Relaxed surfaces of MoTiLi2O6 (R3)

Miller indices refer to the conventional cell with roughly a = 5.1 Å, c = 13.7 Å. A slab's termination, or an adsorbate's site, needn't be the most stable one. Unless it was free, the lattice is the bulk crystal's, which may come from another functional.

A (01-15) slab (10 Li, 5 Mo, 30 O and 5 Ti atoms), relaxed in r2SCAN+rVV10 with the first 18 atoms held:
50
Lattice="5.0289 0 0 2.5144 8.5497 0 0 0 25.9162" pbc="T T F"
Li 5.029 4.291 11.059
Ti 5.029 1.069 11.377
O 4.037 2.597 11.38
O 5.655 6.369 11.662
O 1.618 1.676 11.953
Li 2.514 6.807 12.354
Mo 2.514 3.464 12.477
O 3.464 4.989 12.522
O 4.403 0.218 12.86
O 5.968 4.068 13.094
Li 2.514 0.594 13.36
Ti 5.029 5.921 13.678
O 4.037 7.449 13.681
O 3.14 2.672 13.964
O 6.647 6.529 14.254
Li 5.029 3.11 14.656
O 0.95 1.291 14.823
Mo 2.514 8.316 14.778
O 5.102 1.599 6.574
O 6.095 4.033 7.738
Li 5.287 5.796 7.877
Mo 5.108 2.539 7.98
O 3.406 2.973 8.365
O 4.46 7.415 8.409
Li 2.681 7.968 8.904
O 6.714 6.302 9.054
Ti 2.545 4.719 9.167
O 0.7 1.496 9.312
O 4.197 5.245 9.636
Li 2.543 1.911 10.045
Mo 5.032 7.238 10.114
O 3.545 0.188 10.194
O 1.852 3.877 10.581
O 3.486 7.811 10.851
Li 2.538 5.088 15.129
O 4.434 5.072 15.156
O 3.465 0.349 15.415
Ti 2.466 2.136 16.055
O 1.546 3.757 16.091
O 3.18 7.502 16.289
O 4.144 2.85 16.592
Li 4.996 7.96 16.883
Mo 5.041 4.334 17.263
O 5.83 6.175 17.333
O 2 1.231 17.425
Ti 2.481 6.668 17.862
O 3.547 5.135 18
O 5.697 3.598 18.647
Li 0.627 1.207 18.679
O 2.541 7.962 18.942

A (01-15) slab (16 Li, 8 Mo, 48 O and 8 Ti atoms), relaxed in r2SCAN+rVV10 with the first 30 atoms held:
80
Lattice="5.0289 0 0 2.5144 8.5497 0 0 0 32.8201" pbc="T T F"
O 5.968 4.068 13.094
Li 2.514 0.594 13.36
Ti 5.029 5.921 13.678
O 4.037 7.449 13.681
O 3.14 2.672 13.964
O 6.647 6.529 14.254
Li 5.029 3.11 14.656
O 0.95 1.291 14.823
Mo 2.514 8.316 14.778
O 4.403 5.07 15.162
O 3.453 0.371 15.396
Li 2.514 5.446 15.662
Ti 2.514 2.224 15.98
O 1.523 3.752 15.982
O 3.14 7.524 16.265
O 4.132 2.831 16.555
Li 5.029 7.962 16.957
Mo 5.029 4.618 17.079
O 5.978 6.143 17.124
O 1.888 1.373 17.463
O 3.453 5.223 17.697
Li 5.029 1.749 17.963
O 4.037 0.054 18.284
Ti 2.514 7.076 18.281
O 5.655 3.827 18.566
O 4.132 7.683 18.857
Li 2.514 4.265 19.258
Mo 2.514 0.921 19.381
O 3.464 2.446 19.426
O 1.888 6.225 19.764
O 5.082 1.601 6.594
O 6.077 4.033 7.747
Li 5.266 5.79 7.882
Mo 5.09 2.541 8
O 3.386 2.971 8.381
O 4.44 7.427 8.406
Li 2.655 7.976 8.908
O 6.691 6.307 9.056
Ti 2.525 4.718 9.174
O 0.685 1.489 9.323
O 4.178 5.255 9.634
Li 2.532 1.917 10.058
Mo 5.006 7.237 10.105
O 3.527 0.179 10.219
O 1.836 3.886 10.589
O 3.466 7.811 10.855
Li 5.033 4.402 11.154
Ti 5.022 1.073 11.391
O 4.04 2.617 11.379
O 5.616 6.316 11.642
O 1.624 1.678 11.96
Li 2.452 6.793 12.296
Mo 2.51 3.456 12.481
O 3.437 4.988 12.545
O 4.403 0.247 12.898
O 0.947 1.537 20.043
Li 5.033 6.614 20.241
Ti 5.015 3.339 20.605
O 4.023 4.934 20.599
O 3.143 0.148 20.874
O 1.624 3.987 21.159
Li 5.007 0.62 21.594
Mo 2.522 5.764 21.597
O 3.46 7.298 21.773
O 4.412 2.549 22.058
Li 2.507 2.575 22.129
O 5.98 6.361 22.267
O 1.534 1.192 23.035
Ti 4.983 8.101 22.97
O 3.15 4.945 23.161
O 4.137 0.317 23.5
Li 5.003 5.366 23.699
Mo 5.063 1.747 24.233
O 5.856 3.58 24.25
O 4.548 7.188 24.338
Ti 2.506 4.132 24.752
O 3.567 2.589 24.918
O 0.643 0.985 25.622
Li 3.187 7.176 25.615
O 2.553 5.404 25.855
